Relaxed structures from a DFT study of the aqueous equilibrium [MoO2(OH)2(H2O)] + C2H6O2 ⇌ [MoO2(C2H5O2)(OH)(H2O)] + H2O; ligand, in any protonation state: ethylene glycol

They can include metastable forms and fragments. Learned potentials proposed many of the starting structures.

A dissolved species (2 C, 8 H, 1 Mo and 6 O atoms, singlet), relaxed in B3LYP-D4 in a continuum of water:
17
pbc="F F F"
Mo 1.057 -1.134 0.254
O 0.744 0.487 1.242
C -0.555 0.965 1.552
C -1.38 0.953 0.28
O -1.134 -0.344 -0.296
H -1.013 0.306 2.312
H -0.486 1.985 1.962
H -2.452 1.08 0.491
H -1.041 1.732 -0.42
O 1.534 0.554 -1.426
O 0.756 -2.064 -1.408
O 0.374 -2.254 1.348
O 2.75 -1.274 0.423
H 1.139 0.337 -2.286
H 1.196 1.437 -1.203
H -1.359 -0.349 -1.24
H -0.13 -2.418 -1.586

A dissolved species (2 C, 8 H, 1 Mo and 6 O atoms, singlet), relaxed in B3LYP-D4 in a continuum of water:
17
pbc="F F F"
Mo 0.224 0.144 2.258
O 0.978 0.247 -0.133
C 0.248 0.784 -1.244
C -0.669 -0.228 -1.894
O -1.699 -0.609 -0.972
H -0.326 1.634 -0.849
H 0.954 1.158 -2.003
H -0.092 -1.117 -2.203
H -1.117 0.228 -2.792
O -0.896 -1.131 1.479
O -0.113 -0.074 3.915
O 2.109 -0.125 2.295
O -0.251 1.736 1.873
H 1.483 -0.531 -0.42
H -2.238 -1.314 -1.363
H -1.205 -0.987 0.532
H 2.609 0.186 1.52

A dissolved species (2 C, 6 H, 1 Mo and 5 O atoms, singlet), relaxed in B3LYP-D4 in a continuum of water:
14
pbc="F F F"
Mo 0.373 1.267 -1.092
O 1.393 -0.052 -0.212
C 0.987 -1.102 0.669
C -0.486 -1.391 0.442
O -1.174 -0.136 0.323
H 1.172 -0.767 1.703
H 1.601 -1.994 0.467
H -0.909 -1.997 1.257
H -0.64 -1.91 -0.515
O -0.597 2.595 -0.16
O 1.614 2.192 -1.806
O -0.536 0.604 -2.373
H -1.276 0.264 1.204
H -1.522 2.425 0.093

A dissolved species (2 C, 10 H, 1 Mo and 7 O atoms, singlet), relaxed in B3LYP-D4 in a continuum of water:
20
pbc="F F F"
Mo -1.293 0.84 0.598
O -0.035 0.724 -0.834
C 1.331 1.045 -1.034
C 2.271 0.374 -0.045
O 2.127 -1.051 -0.013
H 1.59 0.733 -2.061
H 1.481 2.137 -0.96
H 2.065 0.717 0.978
H 3.306 0.653 -0.303
O -0.284 1.498 1.804
O -2.652 -0.08 1.639
O -0.324 -1.303 1.053
O -2.36 -0.539 -1.065
O -2.286 2.14 0.096
H 2.3 -1.418 -0.894
H -1.731 -0.945 -1.684
H -2.371 -0.869 2.128
H 0.577 -1.353 0.635
H -0.833 -2.03 0.661
H -2.881 -1.272 -0.7

A dissolved species with 12 outer waters (2 C, 32 H, 1 Mo and 18 O atoms, singlet), relaxed in B3LYP-D4 in a continuum of water:
53
pbc="F F F"
Mo -0.876 0.062 2.316
O -1.693 1.776 2.807
C -3.07 2.025 2.553
C -3.348 1.654 1.11
O -2.723 0.378 0.94
H -3.68 1.404 3.233
H -3.293 3.087 2.74
H -4.429 1.585 0.913
H -2.895 2.383 0.419
O 0.086 1.432 0.626
O -0.45 -1.215 0.969
O -1.833 -0.933 3.34
O 0.613 0.269 3.126
H -0.081 1.214 -0.328
H -0.1 2.391 0.752
H -2.721 0.102 -0.02
H -1.159 -1.81 0.578
O -3.836 -2.561 2.203
H -4.65 -2.042 2.109
H -3.209 -1.96 2.659
O 3.955 -0.625 0.165
H 3.582 0.21 0.544
H 3.167 -1.218 0.052
O -2.666 -0.395 -1.594
H -3.359 -0.049 -2.176
H -1.818 0.039 -1.873
O 2.824 1.682 1.126
H 1.863 1.57 0.943
H 3.095 2.431 0.573
O -2.33 -2.751 -0.116
H -2.612 -2.057 -0.747
H -2.98 -2.714 0.626
O 1.187 -2.092 -5.253
H 0.282 -1.949 -5.575
H 1.277 -3.057 -5.208
O -0.293 0.81 -1.984
H -0.295 1.589 -2.561
H 0.429 0.213 -2.333
O 4.185 0.008 -2.497
H 4.187 -0.175 -1.523
H 4.299 0.968 -2.574
O -0.362 3.902 1.705
H -0.852 3.264 2.274
H -1.043 4.497 1.356
O 1.757 -2.155 -0.353
H 1.631 -1.8 -1.262
H 1 -1.789 0.162
O 1.604 -0.873 -2.807
H 1.466 -1.316 -3.677
H 2.527 -0.516 -2.808
O 5.834 -1.745 1.83
H 5.165 -1.343 1.223
H 6.641 -1.806 1.299

A dissolved species with 12 outer waters (2 C, 32 H, 1 Mo and 18 O atoms, singlet), relaxed in B3LYP-D4 in a continuum of water:
53
pbc="F F F"
Mo -0.278 -0.396 1.444
O -0.736 1.256 2.319
C -2.078 1.678 2.49
C -2.79 1.504 1.161
O -2.399 0.206 0.688
H -2.556 1.052 3.267
H -2.1 2.729 2.816
H -3.883 1.552 1.282
H -2.467 2.267 0.437
O 0.123 1.095 -0.256
O -0.479 -1.555 -0.045
O -0.957 -1.445 2.62
O 1.437 -0.408 1.735
H 0.172 0.793 -1.195
H 0.803 1.808 -0.114
H -2.454 0.182 -0.309
H -1.251 -2.208 -0.087
O 3.314 -0.603 -0.335
H 4.101 -1.048 0.015
H 2.706 -0.504 0.432
O 1.933 2.014 -3.809
H 2.376 1.727 -4.622
H 2.611 1.915 -3.097
O -2.454 -3.269 -0.149
H -2.944 -3.091 0.687
H -3.029 -2.937 -0.88
O -3.885 -2.173 -2.229
H -3.686 -2.599 -3.076
H -3.398 -1.315 -2.25
O 0.092 0.23 -2.85
H 0.623 -0.586 -2.684
H 0.707 0.872 -3.284
O 1.976 3.002 0.179
H 2.314 2.706 1.057
H 2.652 2.692 -0.465
O -3.481 -2.632 2.36
H -2.646 -2.158 2.564
H -4.151 -1.933 2.3
O 1.444 -1.986 -1.929
H 0.744 -1.947 -1.235
H 2.214 -1.577 -1.478
O 2.73 1.913 2.627
H 3.679 1.734 2.709
H 2.329 1.047 2.4
O 3.637 1.759 -1.666
H 4.577 1.972 -1.76
H 3.6 0.883 -1.205
O 2.587 -2.162 3.593
H 2.195 -1.542 2.941
H 3.531 -1.945 3.593
O -2.519 0.204 -1.994
H -1.606 0.243 -2.373
H -2.981 0.981 -2.342

A dissolved species with 12 outer waters (2 C, 32 H, 1 Mo and 18 O atoms, singlet), relaxed in B3LYP-D4 in a continuum of water:
53
pbc="F F F"
Mo 0.156 1.785 2.323
O 1.144 1.528 0.073
C 0.597 2.043 -1.143
C -0.214 1.015 -1.908
O -1.303 0.538 -1.11
H -0.032 2.901 -0.867
H 1.408 2.406 -1.798
H 0.418 0.163 -2.199
H -0.602 1.486 -2.827
O -1.055 0.6 1.49
O -0.511 1.778 3.893
O 1.901 1.22 2.697
O 0.02 3.399 1.769
H 1.58 0.651 -0.096
H -1.405 -0.453 -1.207
H -1.098 0.611 0.48
H 2.711 1.395 2.112
O -0.435 -3.389 -3.193
H -0.792 -3.144 -4.06
H 0.436 -2.921 -3.13
O 4.308 -1.243 1.295
H 3.678 -1.491 2.019
H 5.046 -1.869 1.334
O 2.251 -1.573 3.055
H 1.565 -1.942 2.468
H 2.07 -0.609 3.044
O 1.971 -2.106 -2.874
H 2.032 -1.675 -1.984
H 2.075 -1.383 -3.51
O -1.536 -2.09 -1.07
H -1.282 -2.618 -1.867
H -2.473 -2.286 -0.826
O 4.111 1.487 1.336
H 3.934 1.779 0.428
H 4.331 0.527 1.26
O -4.04 -2.288 -0.005
H -4.004 -1.44 0.509
H -4.801 -2.19 -0.597
O 0.069 -1.996 1.139
H -0.495 -2.204 0.354
H -0.309 -1.15 1.454
O -3.563 1.959 -0.667
H -4.142 2.048 -1.439
H -2.771 1.453 -0.976
O 2.115 -0.958 -0.389
H 1.429 -1.395 0.175
H 2.966 -1.123 0.072
O -2.395 4.295 0.382
H -1.591 3.978 0.832
H -2.81 3.485 0.01
O -3.837 0.079 1.4
H -2.894 0.171 1.648
H -3.935 0.754 0.693

A dissolved species with 12 outer waters (2 C, 32 H, 1 Mo and 18 O atoms, singlet), relaxed in B3LYP-D4 in a continuum of water:
53
pbc="F F F"
Mo -0.026 1.752 1.402
O 1.092 1.814 -0.79
C 0.534 2.155 -2.059
C -0.093 0.975 -2.773
O -1.169 0.442 -1.997
H -0.217 2.937 -1.874
H 1.318 2.577 -2.709
H 0.662 0.189 -2.942
H -0.463 1.315 -3.755
O -0.676 0.215 0.548
O -0.687 1.479 2.974
O 1.774 1.919 1.823
O -0.756 3.176 0.809
H 1.624 0.977 -0.838
H -1.406 -0.473 -2.328
H -0.827 0.261 -0.451
H 2.49 2.378 1.267
O -3.195 1.884 -0.76
H -2.517 1.436 -1.314
H -2.668 2.449 -0.172
O -0.616 -2.496 0.812
H -0.639 -1.511 0.82
H -1.501 -2.738 0.46
O -4.033 -0.367 0.724
H -3.726 0.437 0.246
H -3.508 -0.403 1.556
O 0.827 -2.634 -1.526
H 0.366 -2.691 -0.649
H 1.269 -3.488 -1.644
O 2.039 -1.673 1.898
H 1.29 -2.229 1.623
H 1.71 -1.209 2.703
O 2.428 -0.535 -0.602
H 2.346 -0.807 0.344
H 1.955 -1.249 -1.086
O -3.122 -2.644 -0.424
H -3.518 -1.814 -0.04
H -3.814 -3.32 -0.371
O 3.741 3.038 0.536
H 3.439 3.766 -0.029
H 4.09 2.35 -0.09
O 1.059 -0.445 4.198
H 0.395 0.209 3.9
H 0.553 -1.092 4.714
O -1.654 -2.07 -2.698
H -0.763 -2.385 -2.424
H -2.241 -2.336 -1.951
O 4.639 1.011 -1.045
H 3.883 0.377 -0.979
H 4.702 1.235 -1.986
O -2.521 -0.725 3.069
H -1.96 -1.459 2.772
H -1.911 0.039 3.11
